Relaxed surfaces of RhSn (P213)

Miller indices refer to the conventional cell with roughly a = 5.1 Å. A slab's termination, or an adsorbate's site, needn't be the most stable one. Unless it was free, the lattice is the bulk crystal's, which may come from another functional.

A (100) slab (12 Rh and 12 Sn atoms), relaxed in r2SCAN:
24
Lattice="5.154 0 0 0 5.154 0 0 0 28.311" pbc="T T F"
Sn 0.937 1.844 7.25
Rh 1.734 4.424 7.435
Sn 4.287 4.419 8.008
Rh 3.414 1.878 8.314
Rh 0.747 0.804 9.785
Sn 1.735 3.407 9.86
Sn 3.401 0.811 10.743
Rh 4.397 3.342 10.825
Sn 0.811 1.749 12.41
Rh 1.815 4.398 12.351
Sn 4.324 4.328 13.327
Rh 3.317 1.821 13.397
Rh 0.74 0.756 14.914
Sn 1.747 3.403 14.984
Sn 3.388 0.828 15.901
Rh 4.392 3.333 15.96
Rh 1.82 4.389 17.486
Sn 0.824 1.766 17.568
Rh 3.324 1.773 18.526
Sn 4.312 4.324 18.451
Rh 0.837 0.699 19.997
Sn 1.71 3.312 20.303
Rh 4.311 3.307 20.876
Sn 3.514 0.733 21.061

A (110) slab (12 Rh and 12 Sn atoms), relaxed in r2SCAN:
24
Lattice="5.154 0 0 0 7.2888 0 0 0 24.7617" pbc="T T F"
Sn 1.823 1.571 7.22
Sn 0.645 5.936 7.737
Rh 4.443 0.988 7.981
Rh 3.183 5.606 8.666
Rh 0.866 3.558 8.889
Sn 3.476 3.065 9.408
Rh 1.828 0.759 9.76
Sn 4.345 7.286 10.36
Sn 1.733 5.45 10.821
Sn 0.833 2.492 11.457
Rh 4.4 4.691 11.48
Rh 3.349 1.83 12.162
Rh 0.772 7.281 12.6
Rh 1.823 4.42 13.282
Sn 3.41 6.619 13.305
Sn 4.31 3.661 13.941
Sn 1.768 1.825 14.402
Rh 4.405 1.063 15.001
Sn 0.899 6.046 15.353
Rh 3.443 5.553 15.873
Rh 0.607 3.505 16.096
Rh 1.866 0.834 16.781
Sn 3.222 3.175 17.025
Sn 4.4 0.251 17.542

A (210) slab (20 Rh and 20 Sn atoms), relaxed in r2SCAN:
40
Lattice="5.154 0 0 0 11.5246 0 0 0 24.2977" pbc="T T F"
Sn 0.675 9.212 7.074
Sn 1.892 0.696 7.396
Sn 4.503 2.673 7.398
Rh 1.967 3.501 7.455
Rh 0.704 6.634 7.636
Sn 3.303 5.831 7.679
Rh 3.212 8.502 7.824
Rh 4.473 11.418 7.951
Sn 0.767 4.65 9.481
Rh 1.832 10.542 9.516
Rh 0.802 1.945 9.675
Sn 1.714 7.701 9.84
Sn 4.356 9.59 9.911
Rh 3.293 3.794 10.029
Sn 3.432 1.145 10.151
Rh 4.32 6.749 10.181
Sn 0.838 0.055 11.771
Rh 1.8 5.915 11.822
Sn 1.73 3.084 12.101
Rh 0.773 8.878 12.058
Sn 4.307 4.983 12.197
Rh 3.35 10.714 12.239
Rh 4.377 2.152 12.476
Sn 3.415 8.012 12.526
Rh 1.743 1.319 14.117
Sn 0.855 6.922 14.147
Rh 0.716 4.273 14.268
Sn 1.779 10.002 14.387
Sn 4.291 0.366 14.458
Rh 3.379 6.122 14.623
Sn 3.344 3.418 14.817
Rh 4.409 9.049 14.782
Rh 1.896 8.174 16.347
Rh 0.635 11.09 16.474
Sn 0.726 2.236 16.619
Rh 3.281 1.433 16.661
Rh 4.544 4.566 16.842
Sn 1.926 5.394 16.9
Sn 4.469 7.371 16.901
Sn 3.252 10.38 17.224

A (201) slab (20 Rh and 20 Sn atoms), relaxed in r2SCAN:
40
Lattice="5.154 0 0 0 11.5246 0 0 0 27.108" pbc="T T F"
Sn 1.821 2.398 7.383
Rh 4.406 2.159 8.265
Rh 0.877 4.742 8.49
Sn 0.618 11.393 8.704
Sn 3.466 4.59 9.005
Sn 1.652 7.186 9.383
Rh 3.178 11.356 9.702
Rh 1.838 2.441 10.033
Rh 4.35 6.713 10.355
Rh 0.834 9.493 10.502
Sn 4.355 1.95 10.835
Sn 0.855 4.652 11.116
Sn 3.445 9.148 11.151
Sn 1.743 0.362 11.813
Rh 3.369 4.256 12
Rh 1.828 7.024 12.131
Rh 4.414 11.335 12.648
Rh 0.751 2.652 12.985
Sn 4.331 6.56 12.995
Sn 0.835 9.243 13.258
Sn 3.412 2.282 13.85
Sn 1.754 4.965 14.113
Rh 3.328 8.872 14.123
Rh 1.837 0.189 14.46
Rh 4.405 4.5 14.977
Rh 0.792 7.269 15.108
Sn 4.32 11.162 15.295
Sn 0.868 2.376 15.957
Sn 3.432 6.873 15.992
Sn 1.778 9.575 16.273
Rh 3.411 2.031 16.606
Rh 1.773 4.811 16.753
Rh 4.415 9.084 17.075
Rh 0.601 0.169 17.406
Sn 4.229 4.339 17.725
Sn 0.889 6.934 18.103
Sn 3.195 0.131 18.404
Rh 3.454 6.782 18.618
Rh 1.829 9.366 18.843
Sn 4.398 9.126 19.725
